Relaxed structures: InAs0.1875Sb0.8125/In0.875Al0.125Sb on InP0.125Sb0.875(001)

Each layer is strained to the substrate's lattice, and an alloy is one quasirandom cell.

Bulk In0.875Al0.125Sb, strained in its (001) plane (In0.875Al0.125Sb), relaxed in r2SCAN+rVV10:
{"group": "C2", "cell": {"a": 12.894, "b": 12.894, "c": 13.027, "beta": 90.0}, "sites": [["Al", "4c", 0.1232, 0.6251, 0.3769], ["In", "4c", 0.123, 0.6247, 0.873], ["In", "4c", 0.1246, 0.377, 0.1264], ["In", "4c", 0.1247, 0.8732, 0.6229], ["In", "4c", 0.1253, 0.8732, 0.1273], ["In", "4c", 0.1254, 0.3766, 0.6233], ["In", "4c", 0.127, 0.1246, 0.3768], ["In", "4c", 0.127, 0.1254, 0.8732], ["Sb", "2a", 0, 0.2509, 0], ["Sb", "2a", 0, 0.75, 0], ["Sb", "2b", 0, 0.2497, 0.5], ["Sb", "2b", 0, 0.7406, 0.5], ["Sb", "4c", 0.0004, 0.9996, 0.2518], ["Sb", "4c", 0.0047, 0.5047, 0.2562], ["Sb", "4c", 0.2446, 0.7458, 0.2579], ["Sb", "4c", 0.2452, 0.5046, 0.494], ["Sb", "4c", 0.2494, 0.4996, 0.9981], ["Sb", "4c", 0.2499, 0.2501, 0.2499]]}

A superlattice of the two layers (3 Al, 5 As, 45 In and 43 Sb atoms), relaxed in r2SCAN:
96
Lattice="9.1174 0 0 0 9.1174 0 0 0 38.8542" pbc="T T T"
In 0.102 0.008 0.801
In 4.564 4.523 0.833
In 9.11 4.554 0.771
In 4.449 0.037 0.895
As 2.242 0.031 2.41
Sb 6.868 0.029 2.388
Sb 2.252 4.537 2.426
Sb 6.864 4.527 2.468
In 2.264 6.94 3.914
In 2.183 2.189 4.013
In 6.846 6.873 4.028
In 6.952 2.237 4.13
As 0.045 2.233 5.634
Sb 4.531 2.24 5.61
Sb 0.035 6.866 5.624
Sb 4.519 6.881 5.607
In 0.022 4.457 7.126
In 0.089 0.081 7.23
In 4.544 4.558 7.198
In 4.457 0.006 7.31
As 2.255 0.016 8.808
Sb 6.851 0.015 8.809
Sb 2.262 4.548 8.824
Sb 6.859 4.543 8.819
In 2.262 6.945 10.349
In 2.272 2.178 10.367
In 6.839 2.257 10.483
In 6.851 6.86 10.458
Sb 0.037 2.228 12.078
Sb 4.517 2.235 12.06
Sb 0.036 6.895 12.073
Sb 4.519 6.883 12.063
In 0.032 4.564 13.633
In 4.527 4.547 13.651
In 0.09 0 13.812
In 4.46 0.016 13.792
Sb 2.268 4.547 15.315
Sb 6.85 4.536 15.259
As 2.282 0.022 15.356
Sb 6.827 0.014 15.356
In 2.298 6.923 16.845
In 2.212 2.208 16.922
In 6.813 6.805 16.92
In 6.919 2.304 16.994
As 0.024 2.268 18.47
Sb 0.019 6.851 18.487
Sb 4.545 2.355 18.554
Sb 4.533 6.759 18.576
In 0.002 0.105 20.032
In 0.033 4.455 20.008
In 4.559 0.01 20.128
Al 4.529 4.543 20.101
Sb 6.777 4.532 21.587
Sb 2.254 0.034 21.728
Sb 6.866 0.024 21.713
Sb 2.344 4.522 21.658
In 6.828 2.312 23.336
In 2.266 6.82 23.3
In 6.854 6.804 23.276
In 2.292 2.296 23.398
Sb 4.567 6.835 24.929
Sb 4.587 2.282 25.029
Sb 9.092 2.29 25.012
Sb 9.111 6.825 24.961
In 4.583 4.593 26.63
In 9.094 4.579 26.645
In 4.585 9.084 26.629
In 9.092 9.096 26.645
Sb 2.284 4.564 28.242
Sb 6.834 4.652 28.327
Sb 6.824 9.024 28.349
Sb 2.293 9.114 28.265
In 2.304 2.296 29.899
In 6.821 2.291 29.89
In 2.298 6.824 29.906
Al 6.821 6.824 29.9
Sb 9.027 6.832 31.426
Sb -0.001 2.281 31.512
Sb 4.651 6.75 31.5
Sb 4.567 2.369 31.583
Al 4.591 4.582 33.109
In 9.089 4.584 33.127
In 4.575 9.095 33.096
In 9.102 9.088 33.111
Sb 2.376 4.59 34.634
Sb 6.744 4.57 34.729
Sb 2.287 9.091 34.727
Sb 6.831 9.109 34.764
In 2.299 2.31 36.302
In 6.819 2.277 36.389
In 2.317 6.81 36.374
In 6.803 6.843 36.421
Sb 0.03 2.283 37.973
Sb 4.527 2.264 38.023
Sb 0.02 6.838 37.999
Sb 4.539 6.852 38.105
